Relaxed structures from a DFT study of a Si dangling bond (backed by two N and one O) near the interface of Si4O5N2 on Si(001)

They can include metastable forms and reference structures, such as a clean host or a free molecule. Learned potentials proposed many of the starting structures, and made any amorphous part.

A reaction's end (FH5N22O54Si154), relaxed in r2SCAN:
236
Lattice="11.5491 0 0 0 11.5491 0 -0.5436 -0.5228 28.8671" pbc="T T T"
O 10.915 7.294 0.167
O 0.396 11.35 0.303
O 3.305 11.325 0.332
Si 10.302 11.419 0.5
Si 9.297 3.842 0.57
O 5.146 6.023 0.595
Si 4.947 11.254 0.633
Si 2.193 3.557 0.656
Si 4.569 7.534 0.66
Si 5.192 3.281 0.827
Si 9.471 7.448 1.008
Si 2.27 7.586 1.017
Si 1.845 11.35 1.125
Si 9.56 1.789 1.812
O 5.55 8.068 1.848
Si 5.47 5.233 2.039
Si 1.791 5.524 2.023
Si 9.552 9.58 1.962
Si 5.485 1.458 2.14
Si 1.836 1.827 2.235
Si 9.379 5.515 2.229
Si 5.534 9.661 2.291
Si 1.816 9.421 2.38
Si 7.584 1.719 3.265
Si 11.351 1.858 3.413
Si 7.389 5.602 3.417
Si 11.402 5.557 3.429
Si 7.617 9.65 3.391
Si 3.647 5.558 3.506
Si 11.337 9.454 3.515
Si 3.695 1.723 3.633
Si 3.687 9.564 3.741
Si 7.495 3.648 4.735
Si 7.497 7.607 4.705
Si 7.582 -0.068 4.819
Si 11.354 7.497 4.812
Si 11.361 11.447 4.783
Si 3.697 3.685 4.916
Si 11.377 3.701 4.86
Si 3.697 7.511 4.874
Si 3.64 11.446 5.053
Si 9.405 7.53 6.137
Si 9.476 -0.108 6.193
Si 1.744 3.681 6.237
Si 5.643 3.67 6.216
Si 9.413 3.699 6.164
Si 1.734 7.532 6.186
Si 5.639 7.553 6.184
Si 5.657 11.424 6.221
Si 1.666 11.433 6.253
Si 9.418 5.628 7.541
Si 1.708 9.473 7.534
Si 9.443 9.477 7.509
Si 1.723 1.779 7.611
Si 5.625 1.765 7.594
Si 9.453 1.792 7.571
Si 1.744 5.627 7.577
Si 5.648 5.625 7.552
Si 5.616 9.48 7.551
Si 3.678 1.752 8.92
Si 7.535 1.759 8.943
Si 3.697 5.632 8.915
Si 7.532 5.629 8.949
Si 11.354 5.63 8.925
Si 3.647 9.495 8.869
Si 7.537 9.489 8.909
Si 11.357 9.484 8.902
Si 11.365 1.778 8.956
Si -0.174 -0.162 10.309
Si 3.659 -0.169 10.282
Si 7.524 -0.16 10.319
Si -0.173 3.694 10.291
Si 3.683 3.676 10.26
Si 7.521 3.681 10.276
Si -0.173 7.586 10.271
Si 3.66 7.596 10.252
Si 7.532 7.582 10.28
Si 9.44 3.641 11.614
Si 1.771 3.658 11.636
Si 5.596 3.684 11.628
Si 9.464 7.607 11.627
Si 5.582 7.66 11.608
Si 1.763 -0.171 11.685
Si 5.564 -0.16 11.661
Si 9.458 -0.155 11.679
Si 1.748 7.56 11.654
Si 9.488 5.611 12.834
Si 5.536 5.695 12.845
Si 5.562 1.758 13.017
Si 1.756 5.588 12.962
Si 1.745 1.754 13.059
Si 9.444 1.759 13.054
Si 1.803 9.463 13.079
Si 5.614 9.524 13.109
Si 9.451 9.496 13.071
Si 7.522 5.768 14.027
Si -0.213 5.439 14.25
Si 3.694 5.673 14.31
Si -0.185 1.707 14.441
Si 7.481 1.723 14.38
Si 3.672 1.811 14.437
Si -0.153 9.42 14.4
Si 3.712 9.461 14.527
Si 7.558 9.629 14.508
Si 7.332 3.858 15.281
Si -0.126 7.365 15.53
Si 7.537 7.546 15.564
Si 3.609 3.806 15.748
Si -0.187 -0.238 15.813
Si 3.732 -0.101 15.82
Si -0.262 3.612 15.835
Si 3.729 7.476 15.874
Si 7.619 -0.014 16.058
Si 9.069 3.857 16.747
Si 5.624 4.439 16.793
Si 9.482 7.084 16.773
Si 5.788 6.793 16.91
Si 1.681 6.879 16.935
Si 1.744 0.173 17.03
H 1.728 1.672 17.04
Si 1.702 4.371 17.07
Si 5.577 -0.042 17.314
N 9.291 5.427 17.412
Si 9.676 -0.04 17.481
O 8.305 2.757 17.776
O 1.358 7.84 18.237
O 5.362 10.11 18.214
O 6.048 3.956 18.343
N 5.647 1.345 18.43
O 6.351 6.975 18.448
N 9.755 7.634 18.418
O 10.24 1.115 18.537
O 9.455 10.235 18.469
Si 6.902 2.597 18.606
O 1.98 3.708 18.556
Si 9.707 6.003 18.946
Si 1.84 -0.055 19.366
Si 9.378 8.938 19.43
O 11.137 5.446 19.462
N 3.556 -0.103 19.616
O 3.408 8.668 19.556
Si 4.422 9.94 19.555
Si 1.802 8.373 19.693
Si 4.538 1.321 19.797
Si 7.176 7.054 19.824
Si 10.865 1.322 20.041
N 1.042 1.486 19.956
Si 1.921 3.037 20.036
N 7.789 8.652 20.028
O 7.411 2.306 20.106
N 8.484 5.916 20.122
N 1.18 9.989 20.062
N 3.482 2.522 20.577
O 1.352 7.102 20.688
O 7.557 -0.315 20.813
Si 0.444 5.7 20.826
O 10.363 9.027 20.768
O 5.401 9.712 20.819
O 10.6 -0.005 20.918
O 10.145 2.505 20.895
F 6.054 6.775 20.903
O 1.321 4.292 20.98
Si 7.002 9.735 21.083
Si 7.051 1.175 21.236
Si -0.108 10.194 21.189
N 5.37 1.158 21.346
Si 9.007 5.648 21.739
N 10.743 5.868 22.033
H 2.904 0.519 22.092
Si 3.882 1.61 22.08
O 8.616 4.156 22.225
Si 9.251 2.674 22.264
O 8.001 1.646 22.456
O 8.11 6.704 22.571
O 7.304 9.266 22.614
O 0.534 10.37 22.679
Si 7.22 7.812 23.331
O 5.637 7.43 23.405
O 10.176 2.455 23.561
O 3.951 2.046 23.651
H 1.255 4.736 23.741
Si 10.954 6.166 23.724
O 10.797 7.752 24.071
Si 1.005 10.893 24.169
H 7.054 4.405 24.333
N 0.857 5.468 24.314
O 2.514 -0.065 24.375
O 3.222 8.1 24.354
O 9.644 5.539 24.47
O 0.053 0.562 24.627
Si 4.699 7.518 24.712
Si 3.581 1.042 24.921
Si 10.485 1.677 24.941
N 7.836 7.756 24.933
N 0.873 9.491 25.137
N 7.1 4.962 25.175
Si 8.38 6.092 25.328
Si 10.899 8.761 25.345
O 4.913 0.273 25.43
O 4.585 6.034 25.399
O 9.786 9.925 25.431
O 9.205 0.932 25.599
Si 2.19 8.51 25.558
N 5.374 8.626 25.842
O 11.002 2.793 25.978
Si 1.345 5.554 25.97
Si 7.056 8.836 26.047
N 7.27 10.559 26.032
O 3.027 1.956 26.137
Si 5.726 5.152 26.178
O 1.803 7.082 26.227
Si 8.898 11.026 26.242
O 2.471 4.472 26.399
Si 5.931 -0.076 26.662
O 10.871 7.918 26.721
O 2.951 9.386 26.672
N 5.093 3.676 26.8
Si 3.399 3.291 27.017
N 0 5.26 27.013
N 8.864 6.155 26.954
Si 4.448 9.11 27.188
O 6.492 1.304 27.306
Si -0.398 3.619 27.351
O 6.288 6.038 27.43
Si 10.454 6.514 27.429
O 7.454 8.386 27.565
O 9.229 11.022 27.835
Si 6.076 2.757 27.932
N 5.098 10.548 27.892
Si 7.622 6.799 27.958
O 0.718 2.832 28.203
O 4.372 7.897 28.236
O 9.885 3.594 28.321
O 7.427 3.453 28.486
H 1.209 7.309 28.529
N 3.187 2.986 28.733

A reaction's end (FH7N22O54Si154), relaxed in HSE06:
238
Lattice="11.5491 0 0 0 11.5491 0 -0.5436 -0.5228 28.8671" pbc="T T T"
O 10.919 7.281 0.157
O 3.303 11.317 0.34
O 0.395 11.351 0.324
Si 10.304 11.416 0.521
Si 9.304 3.829 0.572
O 5.146 6.027 0.611
Si 4.943 11.248 0.632
Si 2.197 3.563 0.665
Si 4.575 7.538 0.671
Si 5.18 3.287 0.833
Si 9.481 7.443 1
Si 2.277 7.584 1.038
Si 1.848 11.351 1.136
Si 9.57 1.786 1.829
O 5.559 8.074 1.852
Si 5.467 5.237 2.05
Si 1.802 5.522 2.043
Si 9.561 9.573 1.971
Si 5.482 1.457 2.138
Si 1.845 1.828 2.242
Si 9.386 5.511 2.227
Si 5.536 9.663 2.297
Si 1.82 9.423 2.393
Si 7.584 1.718 3.267
Si 11.361 1.858 3.423
Si 7.396 5.599 3.42
Si 11.406 5.556 3.436
Si 7.622 9.649 3.395
Si 3.652 5.561 3.522
Si 11.341 9.452 3.527
Si 3.702 1.722 3.641
Si 3.692 9.566 3.749
Si 7.499 3.646 4.738
Si 7.502 7.606 4.707
Si 7.586 -0.068 4.822
Si 11.357 7.494 4.82
Si 11.366 11.447 4.79
Si 3.704 3.684 4.925
Si 11.381 3.702 4.868
Si 3.701 7.514 4.884
Si 3.644 11.447 5.061
Si 9.408 7.53 6.141
Si 9.479 -0.106 6.196
Si 1.749 3.683 6.242
Si 5.649 3.671 6.222
Si 9.415 3.699 6.167
Si 1.737 7.533 6.192
Si 5.645 7.555 6.189
Si 5.662 11.425 6.225
Si 1.669 11.434 6.259
Si 9.42 5.628 7.543
Si 1.71 9.475 7.538
Si 9.446 9.478 7.511
Si 1.725 1.781 7.616
Si 5.63 1.765 7.597
Si 9.456 1.793 7.574
Si 1.747 5.628 7.582
Si 5.652 5.627 7.555
Si 5.621 9.482 7.554
Si 3.682 1.754 8.921
Si 7.539 1.76 8.946
Si 3.701 5.635 8.917
Si 11.355 5.633 8.926
Si 3.651 9.498 8.87
Si 7.541 9.492 8.911
Si 11.358 9.487 8.904
Si 11.366 1.781 8.96
Si 7.536 5.632 8.951
Si -0.173 -0.16 10.311
Si 3.662 -0.167 10.283
Si 7.527 -0.159 10.321
Si -0.172 3.699 10.293
Si 3.687 3.679 10.258
Si 7.524 3.684 10.274
Si -0.172 7.59 10.271
Si 3.662 7.599 10.252
Si 7.534 7.585 10.28
Si 9.439 3.648 11.614
Si 1.774 3.663 11.632
Si 5.6 3.687 11.625
Si 9.465 7.612 11.626
Si 5.585 7.666 11.605
Si 1.765 -0.167 11.685
Si 5.567 -0.158 11.66
Si 9.459 -0.151 11.681
Si 1.749 7.565 11.651
Si 9.485 5.619 12.834
Si 5.538 5.698 12.837
Si 5.565 1.762 13.013
Si 1.758 5.593 12.957
Si 1.748 1.761 13.055
Si 9.445 1.766 13.051
Si 1.804 9.466 13.077
Si 5.617 9.527 13.108
Si 9.45 9.499 13.073
Si 7.516 5.779 14.027
Si -0.212 5.446 14.242
Si 3.699 5.676 14.3
Si -0.182 1.717 14.435
Si 7.482 1.729 14.376
Si 3.676 1.817 14.431
Si -0.151 9.426 14.396
Si 3.714 9.461 14.523
Si 7.556 9.631 14.512
Si 7.331 3.867 15.275
Si -0.125 7.368 15.524
Si 7.531 7.547 15.574
Si 3.614 3.813 15.737
Si -0.185 -0.227 15.803
Si 3.732 -0.095 15.81
Si -0.265 3.624 15.826
Si 3.741 7.471 15.862
Si 7.617 -0.006 16.053
Si 9.065 3.866 16.743
Si 5.626 4.448 16.788
Si 9.482 7.082 16.766
Si 5.788 6.798 16.938
Si 1.691 6.878 16.915
Si 1.745 0.193 17.015
H 1.728 1.693 17.007
Si 1.704 4.375 17.052
Si 5.571 -0.03 17.31
N 9.289 5.432 17.412
Si 9.678 -0.031 17.471
O 8.295 2.76 17.76
O 1.386 7.837 18.22
O 5.356 10.123 18.204
O 6.041 3.95 18.329
N 5.641 1.351 18.423
N 9.751 7.643 18.403
O 9.465 10.239 18.446
O 10.239 1.117 18.532
O 1.973 3.717 18.538
O 6.304 6.985 18.49
Si 6.898 2.598 18.596
Si 9.694 6.02 18.944
Si 1.844 -0.042 19.351
Si 9.384 8.948 19.413
O 11.124 5.465 19.46
Si 4.421 9.952 19.545
N 3.556 -0.094 19.606
O 3.416 8.675 19.556
Si 1.811 8.378 19.675
Si 4.534 1.331 19.789
N 1.044 1.495 19.938
Si 7.145 7.078 19.873
Si 10.87 1.32 20.033
Si 1.921 3.048 20.018
N 7.802 8.68 20.021
N 1.191 9.995 20.038
O 7.411 2.302 20.091
N 8.484 5.94 20.126
N 3.477 2.531 20.558
O 1.357 7.112 20.672
O 10.38 9.032 20.743
O 7.548 -0.303 20.845
Si 0.444 5.715 20.812
O 5.402 9.71 20.804
O 10.619 -0.009 20.904
O 10.15 2.486 20.903
H 6.137 6.87 20.913
O 1.318 4.306 20.957
Si 7 9.745 21.075
Si 7.039 1.195 21.235
Si -0.091 10.192 21.169
N 5.361 1.173 21.334
Si 9.018 5.649 21.727
N 10.75 5.89 22.028
H 2.897 0.551 22.081
Si 3.88 1.64 22.07
O 8.653 4.159 22.214
Si 9.255 2.669 22.266
O 7.986 1.669 22.453
F 5.229 4.819 22.457
O 8.082 6.683 22.559
O 7.259 9.248 22.611
H 5.328 5.718 22.689
O 0.551 10.361 22.66
Si 7.222 7.801 23.324
O 5.63 7.349 23.385
O 3.956 2.042 23.649
O 10.163 2.433 23.572
H 1.287 4.778 23.71
Si 10.953 6.169 23.719
O 10.787 7.75 24.081
Si 1.013 10.884 24.152
H 7.016 4.428 24.318
N 0.848 5.462 24.311
O 3.233 8.075 24.349
O 2.513 -0.062 24.364
O 9.637 5.543 24.452
O 0.047 0.537 24.614
Si 4.703 7.501 24.726
Si 3.587 1.039 24.91
Si 10.489 1.655 24.944
N 7.819 7.748 24.923
N 0.883 9.477 25.119
N 7.104 4.954 25.176
Si 8.379 6.084 25.318
O 4.91 0.257 25.424
O 4.603 6.027 25.416
Si 10.91 8.752 25.353
Si 2.194 8.489 25.549
O 9.787 9.902 25.467
O 9.218 0.91 25.617
N 5.377 8.623 25.829
O 11.016 2.761 25.985
Si 1.343 5.537 25.962
Si 7.059 8.834 26.044
N 7.272 10.553 26.042
O 3.046 1.95 26.134
Si 5.742 5.138 26.191
O 1.811 7.063 26.218
Si 8.902 11.012 26.267
O 2.471 4.459 26.389
Si 5.922 -0.084 26.66
O 10.901 7.903 26.723
O 2.957 9.362 26.66
N 5.098 3.672 26.812
N 8.874 6.163 26.937
Si 3.403 3.285 27.015
N -0.002 5.242 27.002
Si 4.449 9.098 27.186
O 6.468 1.293 27.312
Si -0.401 3.604 27.349
O 6.309 6.019 27.442
Si 10.464 6.504 27.422
O 7.451 8.375 27.555
Si 6.068 2.745 27.944
Si 7.638 6.794 27.95
N 5.091 10.535 27.889
O 9.223 11.012 27.859
O 0.706 2.839 28.229
O 4.375 7.891 28.238
O 9.869 3.582 28.302
O 7.421 3.419 28.511
H 1.216 7.289 28.547
N 3.183 2.991 28.73

A reaction's end (FH7N22O54Si154), relaxed in HSE06:
238
Lattice="11.5491 0 0 0 11.5491 0 -0.5436 -0.5228 28.8671" pbc="T T T"
O 10.921 7.285 0.16
O 3.304 11.322 0.348
O 0.395 11.354 0.326
Si 10.303 11.42 0.52
Si 9.304 3.833 0.57
O 5.149 6.033 0.613
Si 4.944 11.254 0.638
Si 2.198 3.565 0.66
Si 4.573 7.542 0.682
Si 5.182 3.292 0.829
Si 9.482 7.447 1.002
Si 2.274 7.585 1.042
Si 1.846 11.353 1.138
Si 9.569 1.79 1.828
O 5.554 8.075 1.867
Si 5.468 5.238 2.049
Si 1.8 5.522 2.043
Si 9.561 9.576 1.97
Si 5.483 1.465 2.139
Si 1.845 1.833 2.24
Si 9.386 5.513 2.226
Si 5.536 9.667 2.302
Si 1.819 9.424 2.395
Si 7.585 1.721 3.267
Si 11.36 1.861 3.421
Si 7.397 5.601 3.419
Si 11.405 5.556 3.435
Si 7.623 9.65 3.395
Si 3.652 5.562 3.521
Si 11.34 9.455 3.527
Si 3.701 1.727 3.639
Si 3.691 9.569 3.751
Si 7.5 3.648 4.738
Si 7.503 7.607 4.706
Si 7.586 -0.066 4.82
Si 11.357 7.495 4.818
Si 11.366 11.45 4.788
Si 3.704 3.687 4.924
Si 11.381 3.703 4.868
Si 3.701 7.515 4.882
Si 3.644 11.451 5.059
Si 9.408 7.53 6.139
Si 9.48 -0.104 6.194
Si 1.75 3.684 6.24
Si 5.649 3.672 6.22
Si 9.416 3.699 6.166
Si 1.737 7.533 6.19
Si 5.646 7.555 6.186
Si 5.663 11.426 6.223
Si 1.669 -0.113 6.256
Si 9.421 5.628 7.541
Si 1.711 9.475 7.534
Si 9.447 9.479 7.508
Si 1.727 1.781 7.612
Si 5.631 1.766 7.595
Si 9.457 1.793 7.572
Si 1.748 5.629 7.58
Si 5.652 5.627 7.553
Si 5.622 9.482 7.551
Si 3.682 1.753 8.918
Si 7.54 1.759 8.943
Si 3.701 5.634 8.914
Si 7.536 5.631 8.949
Si 11.357 5.632 8.924
Si 3.652 9.497 8.866
Si 7.542 9.491 8.907
Si 11.36 9.487 8.899
Si 11.368 1.78 8.955
Si 3.663 7.599 10.248
Si -0.17 -0.16 10.306
Si 3.662 -0.168 10.279
Si 7.528 -0.16 10.317
Si -0.169 3.696 10.288
Si 3.687 3.677 10.255
Si 7.526 3.682 10.272
Si -0.17 7.589 10.266
Si 7.535 7.585 10.276
Si 9.444 3.643 11.607
Si 1.774 3.661 11.63
Si 5.6 3.683 11.62
Si 1.75 7.563 11.648
Si 9.468 7.611 11.621
Si 5.585 7.664 11.601
Si 1.766 -0.169 11.681
Si 5.568 -0.159 11.656
Si 9.462 -0.153 11.675
Si 9.494 5.614 12.824
Si 5.538 5.695 12.83
Si 5.566 1.759 13.009
Si 9.448 1.762 13.047
Si 1.759 5.591 12.953
Si 1.748 1.758 13.051
Si 1.804 9.464 13.074
Si 5.617 9.525 13.103
Si 9.454 9.498 13.066
Si 7.524 5.769 14.009
Si -0.209 5.444 14.241
Si 3.7 5.673 14.295
Si -0.181 1.712 14.433
Si 7.485 1.724 14.37
Si 3.676 1.812 14.427
Si -0.151 9.423 14.395
Si 3.714 9.461 14.517
Si 7.56 9.632 14.501
Si 7.337 3.863 15.265
Si -0.123 7.365 15.525
Si 7.542 7.541 15.545
Si 3.613 3.809 15.731
Si -0.188 -0.231 15.803
Si 3.73 -0.099 15.808
Si -0.261 3.62 15.822
Si 3.738 7.471 15.855
Si 7.616 -0.011 16.049
Si 9.068 3.862 16.736
Si 5.627 4.442 16.773
Si 9.48 7.077 16.761
Si 5.797 6.792 16.896
Si 1.693 6.876 16.917
Si 1.743 0.19 17.013
H 1.727 1.689 17.006
Si 1.706 4.372 17.051
Si 5.57 -0.035 17.306
N 9.293 5.427 17.409
Si 9.673 -0.036 17.471
O 8.295 2.756 17.751
O 1.389 7.833 18.223
O 5.357 10.122 18.206
O 6.043 3.952 18.318
N 5.639 1.352 18.415
O 6.367 6.984 18.429
N 9.739 7.638 18.401
O 9.449 10.235 18.447
O 10.235 1.11 18.534
O 1.977 3.712 18.537
Si 6.897 2.597 18.586
Si 9.702 6.013 18.94
Si 1.841 -0.046 19.35
Si 9.376 8.945 19.415
O 11.13 5.464 19.459
Si 4.423 9.953 19.549
N 3.554 -0.094 19.601
O 3.417 8.678 19.556
Si 1.814 8.376 19.678
Si 4.533 1.329 19.781
Si 7.182 7.067 19.811
N 1.04 1.492 19.937
Si 10.866 1.319 20.034
Si 1.917 3.044 20.017
N 7.79 8.665 20.023
N 1.188 9.992 20.039
O 7.407 2.305 20.083
N 8.487 5.934 20.122
N 3.474 2.525 20.559
O 1.358 7.11 20.674
O 10.373 9.033 20.74
O 7.554 -0.305 20.824
Si 0.444 5.714 20.815
O 5.404 9.728 20.809
O 10.617 -0.01 20.907
O 10.146 2.488 20.901
F 6.053 6.781 20.88
O 1.317 4.303 20.955
Si 7.001 9.744 21.081
Si 7.043 1.188 21.221
Si -0.094 10.191 21.172
N 5.364 1.173 21.325
Si 9.014 5.661 21.736
N 10.75 5.889 22.028
H 2.903 0.523 22.078
Si 3.878 1.616 22.064
O 8.64 4.165 22.211
H 4.117 5.083 22.223
Si 9.249 2.675 22.262
O 7.981 1.671 22.443
O 8.106 6.707 22.569
O 7.302 9.266 22.607
O 0.548 10.36 22.662
H 4.04 4.842 22.924
Si 7.218 7.816 23.328
O 5.637 7.443 23.408
O 3.959 2.036 23.638
O 10.153 2.441 23.57
H 1.31 4.812 23.704
Si 10.953 6.176 23.722
O 10.789 7.758 24.079
Si 1.008 10.887 24.154
H 7.062 4.399 24.346
N 0.848 5.47 24.314
O 2.507 -0.054 24.363
O 3.228 8.092 24.362
O 9.64 5.549 24.457
O 0.042 0.544 24.605
Si 4.707 7.52 24.719
Si 3.585 1.041 24.91
Si 10.484 1.661 24.942
N 7.828 7.76 24.931
N 0.881 9.486 25.127
N 7.109 4.966 25.18
Si 8.381 6.101 25.32
O 4.906 0.26 25.427
O 4.606 6.038 25.407
Si 10.907 8.759 25.354
O 9.788 9.912 25.467
O 9.214 0.916 25.615
Si 2.193 8.499 25.56
N 5.373 8.627 25.853
O 11.014 2.767 25.982
Si 1.343 5.548 25.965
N 7.269 10.558 26.046
O 3.048 1.963 26.125
Si 7.054 8.837 26.052
Si 5.741 5.155 26.188
O 1.808 7.073 26.228
Si 8.899 11.018 26.266
O 2.473 4.47 26.388
Si 5.92 -0.081 26.663
O 10.897 7.909 26.723
O 2.95 9.372 26.677
N 5.1 3.684 26.807
N 8.874 6.168 26.942
Si 3.405 3.296 27.012
N -0.003 5.248 27.002
Si 4.445 9.107 27.198
O 6.466 1.302 27.306
Si -0.401 3.609 27.346
O 6.307 6.033 27.441
Si 10.463 6.51 27.424
O 7.458 8.385 27.564
Si 6.069 2.754 27.938
N 5.09 10.546 27.897
O 9.224 11.021 27.858
Si 7.639 6.802 27.952
O 0.709 2.844 28.222
O 9.872 3.582 28.303
O 4.37 7.906 28.259
O 7.422 3.425 28.508
H 1.217 7.291 28.55
N 3.184 2.997 28.727

A reaction's end (FH5N22O54Si154), relaxed in HSE06:
236
Lattice="11.5491 0 0 0 11.5491 0 -0.5436 -0.5228 28.8671" pbc="T T T"
O 10.919 7.283 0.164
O 3.3 11.32 0.35
O 0.392 11.352 0.329
Si 10.3 11.417 0.523
Si 9.301 3.83 0.574
O 5.15 6.032 0.618
Si 4.94 11.251 0.639
Si 2.195 3.563 0.664
Si 4.572 7.539 0.686
Si 5.179 3.288 0.833
Si 9.479 7.444 1.004
Si 2.272 7.582 1.044
Si 1.843 11.351 1.141
Si 9.566 1.787 1.831
O 5.552 8.074 1.871
Si 1.798 5.52 2.046
Si 9.557 9.574 1.973
Si 5.48 1.461 2.143
Si 5.466 5.235 2.053
Si 1.842 1.83 2.244
Si 9.383 5.511 2.229
Si 5.533 9.667 2.305
Si 1.816 9.422 2.397
Si 7.582 1.719 3.27
Si 11.357 1.859 3.424
Si 7.394 5.598 3.423
Si 11.403 5.554 3.438
Si 7.62 9.648 3.399
Si 3.65 5.56 3.524
Si 11.337 9.452 3.529
Si 3.699 1.724 3.643
Si 3.687 9.567 3.754
Si 7.497 3.645 4.741
Si 7.5 7.605 4.709
Si 7.584 -0.068 4.824
Si 11.355 7.493 4.822
Si 11.363 11.447 4.791
Si 3.702 3.684 4.927
Si 11.378 3.701 4.871
Si 3.699 7.513 4.885
Si 3.641 11.449 5.063
Si 9.406 7.528 6.142
Si 9.477 -0.107 6.198
Si 1.747 3.681 6.244
Si 5.647 3.669 6.224
Si 9.413 3.697 6.169
Si 1.735 7.531 6.193
Si 5.643 7.553 6.19
Si 5.66 11.424 6.226
Si 1.666 11.433 6.26
Si 9.419 5.626 7.545
Si 1.709 9.473 7.537
Si 9.445 9.476 7.511
Si 1.724 1.779 7.616
Si 5.628 1.763 7.598
Si 9.455 1.79 7.575
Si 1.746 5.626 7.583
Si 5.65 5.625 7.556
Si 5.62 9.48 7.555
Si 3.68 1.75 8.921
Si 7.538 1.757 8.946
Si 3.699 5.632 8.917
Si 11.354 5.63 8.927
Si 3.65 9.495 8.87
Si 7.54 9.489 8.911
Si 11.358 9.485 8.903
Si 11.366 1.777 8.959
Si 7.534 5.629 8.952
Si -0.172 -0.163 10.309
Si 3.66 -0.17 10.283
Si 7.526 -0.162 10.321
Si -0.171 3.694 10.291
Si 3.685 3.675 10.258
Si 7.524 3.68 10.275
Si -0.172 7.587 10.269
Si 3.661 7.597 10.252
Si 7.533 7.582 10.28
Si 9.442 3.641 11.61
Si 1.772 3.659 11.633
Si 5.598 3.681 11.623
Si 9.466 7.609 11.624
Si 5.583 7.662 11.604
Si 1.764 -0.171 11.684
Si 5.566 -0.161 11.659
Si 9.46 -0.155 11.678
Si 1.748 7.561 11.651
Si 9.492 5.612 12.827
Si 5.536 5.693 12.834
Si 5.564 1.758 13.012
Si 9.446 1.761 13.05
Si 1.758 5.589 12.957
Si 1.746 1.756 13.054
Si 1.802 9.463 13.077
Si 5.615 9.523 13.106
Si 9.452 9.497 13.07
Si 7.522 5.768 14.011
Si -0.211 5.442 14.244
Si 3.698 5.672 14.299
Si -0.183 1.711 14.436
Si 7.483 1.723 14.373
Si 3.673 1.811 14.43
Si -0.153 9.421 14.398
Si 3.712 9.459 14.521
Si 7.558 9.631 14.504
Si 7.336 3.862 15.268
Si -0.124 7.364 15.528
Si 7.54 7.54 15.547
Si 3.611 3.808 15.734
Si -0.19 -0.233 15.806
Si 3.728 -0.1 15.81
Si -0.262 3.619 15.825
Si 3.736 7.47 15.859
Si 7.615 -0.011 16.052
Si 9.068 3.861 16.739
Si 5.626 4.441 16.775
Si 9.479 7.076 16.765
Si 5.796 6.791 16.899
Si 1.691 6.874 16.92
Si 1.741 0.189 17.016
H 1.725 1.689 17.007
Si 1.705 4.371 17.055
Si 5.568 -0.035 17.309
N 9.294 5.426 17.412
Si 9.672 -0.037 17.474
O 8.295 2.755 17.754
O 1.386 7.83 18.227
O 5.354 10.122 18.209
O 6.042 3.951 18.32
N 5.637 1.352 18.418
O 6.368 6.982 18.431
N 9.737 7.638 18.405
O 10.235 1.11 18.537
O 1.976 3.712 18.542
O 9.448 10.234 18.45
Si 6.896 2.596 18.588
Si 9.701 6.012 18.944
Si 1.838 -0.046 19.353
Si 9.373 8.945 19.418
O 11.13 5.465 19.464
N 3.552 -0.092 19.605
O 3.414 8.679 19.557
Si 4.42 9.954 19.551
Si 1.811 8.376 19.681
Si 4.532 1.331 19.785
Si 7.179 7.065 19.814
N 1.04 1.493 19.941
Si 10.865 1.319 20.037
Si 1.917 3.046 20.023
N 7.788 8.663 20.026
N 1.186 9.992 20.042
O 7.407 2.302 20.084
N 8.485 5.932 20.124
N 3.474 2.527 20.567
O 1.355 7.112 20.678
O 10.37 9.033 20.744
O 7.552 -0.309 20.829
Si 0.443 5.715 20.82
O 5.4 9.728 20.811
O 10.615 -0.009 20.91
O 10.145 2.488 20.904
F 6.051 6.782 20.882
O 1.317 4.304 20.962
Si 6.997 9.742 21.084
Si 7.043 1.186 21.224
Si -0.097 10.191 21.174
N 5.363 1.172 21.328
Si 9.011 5.659 21.739
N 10.747 5.887 22.032
H 2.904 0.519 22.081
Si 3.878 1.613 22.067
O 8.636 4.163 22.213
Si 9.247 2.674 22.265
O 7.98 1.669 22.445
O 8.103 6.705 22.571
O 7.292 9.261 22.61
O 0.546 10.359 22.664
Si 7.211 7.81 23.33
O 5.631 7.43 23.409
O 3.956 2.038 23.64
O 10.15 2.442 23.575
H 1.259 4.753 23.728
Si 10.951 6.173 23.726
O 10.793 7.753 24.087
Si 1.005 10.887 24.157
H 7.06 4.397 24.346
N 0.846 5.464 24.314
O 2.505 -0.053 24.365
O 3.225 8.089 24.363
O 9.635 5.547 24.458
O 0.039 0.544 24.607
Si 4.703 7.514 24.721
Si 3.582 1.042 24.913
Si 10.481 1.66 24.946
N 7.824 7.757 24.932
N 0.878 9.487 25.13
N 7.105 4.962 25.181
Si 8.378 6.099 25.323
O 4.904 0.261 25.428
O 4.599 6.032 25.407
Si 10.906 8.758 25.36
O 9.785 9.91 25.469
O 9.211 0.914 25.619
Si 2.19 8.498 25.56
N 5.369 8.623 25.854
O 11.012 2.766 25.985
Si 1.339 5.544 25.966
N 7.266 10.556 26.047
O 3.044 1.962 26.128
Si 7.051 8.834 26.053
Si 5.737 5.151 26.187
O 1.798 7.071 26.223
Si 8.896 11.015 26.269
O 2.468 4.467 26.393
Si 5.917 -0.083 26.665
O 10.893 7.91 26.731
O 2.947 9.366 26.68
N 5.097 3.681 26.81
N 8.872 6.166 26.945
Si 3.402 3.294 27.016
N -0.005 5.246 27.007
Si 4.443 9.102 27.2
O 6.463 1.299 27.31
Si -0.404 3.607 27.351
O 6.303 6.03 27.44
Si 10.461 6.508 27.428
O 7.454 8.382 27.565
Si 6.066 2.751 27.942
N 5.086 10.543 27.898
O 9.22 11.018 27.861
Si 7.634 6.8 27.954
O 0.705 2.841 28.227
O 9.867 3.579 28.305
O 4.369 7.903 28.262
O 7.418 3.423 28.512
H 1.217 7.284 28.55
N 3.181 2.995 28.731
